Relaxed structures: BaCrO4

A uniaxial stress strained BaCrO4 along [100]. Positive strain is tensile. Indices refer to the conventional cell of the ordered crystal (I41/a). The atoms and the rest of the lattice relaxed, so that the only stress is the imposed one.

BaCrO4 (I41/a), relaxed in PBEsol (VASP):
{"group": "I4_1/a", "origin": 2, "cell": {"a": 5.292, "c": 13.096}, "sites": [["Ba", "4a", 0, 0.25, 0.125], ["Cr", "4b", 0, 0.25, 0.625], ["O", "16f", 0.0805, 0.4942, 0.696]]}

BaCrO4 (I41/a), -0.5% uniaxial strain along [100], relaxed in r2SCAN (VASP):
{"group": "C2/c", "cell": {"a": 7.513, "b": 13.24, "c": 5.312, "beta": 134.48}, "sites": [["Ba", "4e", 0, 0.1246, 0.75], ["Cr", "4e", 0, 0.3745, 0.25], ["O", "8f", 0.0782, 0.3037, 0.0827], ["O", "8f", 0.2434, 0.445, 0.5692]]}

BaCrO4 (I41/a), -0.5% uniaxial strain along [100], relaxed in PBEsol (VASP):
{"group": "C2/c", "cell": {"a": 7.446, "b": 13.107, "c": 5.264, "beta": 134.5}, "sites": [["Ba", "4e", 0, 0.1246, 0.75], ["Cr", "4e", 0, 0.3745, 0.25], ["O", "8f", 0.0813, 0.3034, 0.0859], ["O", "8f", 0.2434, 0.4454, 0.5725]]}

BaCrO4 (I41/a), -1% uniaxial strain along [100], relaxed in r2SCAN (VASP):
{"group": "C2/c", "cell": {"a": 7.476, "b": 13.251, "c": 5.285, "beta": 133.99}, "sites": [["Ba", "4e", 0, 0.1242, 0.75], ["Cr", "4e", 0, 0.374, 0.25], ["O", "8f", 0.0789, 0.3032, 0.0823], ["O", "8f", 0.2428, 0.4443, 0.5671]]}

BaCrO4 (I41/a), -1% uniaxial strain along [100], relaxed in PBEsol (VASP):
{"group": "C2/c", "cell": {"a": 7.409, "b": 13.117, "c": 5.237, "beta": 134.0}, "sites": [["Ba", "4e", 0, 0.1242, 0.75], ["Cr", "4e", 0, 0.374, 0.25], ["O", "8f", 0.0819, 0.3029, 0.0852], ["O", "8f", 0.2428, 0.4447, 0.5703]]}

BaCrO4 (I41/a), -1.5% uniaxial strain along [100], relaxed in r2SCAN (VASP):
{"group": "C2/c", "cell": {"a": 7.442, "b": 13.264, "c": 5.259, "beta": 133.52}, "sites": [["Ba", "4e", 0, 0.1238, 0.75], ["Cr", "4e", 0, 0.3735, 0.25], ["O", "8f", 0.0797, 0.3027, 0.0819], ["O", "8f", 0.2422, 0.4437, 0.5652]]}

BaCrO4 (I41/a), -1.5% uniaxial strain along [100], relaxed in PBEsol (VASP):
{"group": "C2/c", "cell": {"a": 7.371, "b": 13.131, "c": 5.211, "beta": 133.5}, "sites": [["Ba", "4e", 0, 0.1239, 0.75], ["Cr", "4e", 0, 0.3735, 0.25], ["O", "8f", 0.0824, 0.3024, 0.0843], ["O", "8f", 0.2423, 0.4441, 0.568]]}

BaCrO4 (I41/a), -1.5% uniaxial strain along [100], other dimensions held, relaxed in r2SCAN (VASP):
{"group": "C2/c", "cell": {"a": 7.496, "b": 13.232, "c": 5.26, "beta": 134.57}, "sites": [["Ba", "4e", 0, 0.3752, 0.75], ["Cr", "4e", 0, 0.1251, 0.25], ["O", "8f", 0.0758, 0.1959, 0.5731], ["O", "8f", 0.2451, 0.0545, 0.4195]]}

BaCrO4 (I41/a), -1.5% uniaxial strain along [100], other dimensions held, relaxed in PBEsol (VASP):
{"group": "C2/c", "cell": {"a": 7.428, "b": 13.097, "c": 5.212, "beta": 134.57}, "sites": [["Ba", "4e", 0, 0.3751, 0.75], ["Cr", "4e", 0, 0.125, 0.25], ["O", "8f", 0.0794, 0.1962, 0.5765], ["O", "8f", 0.2449, 0.0541, 0.4157]]}
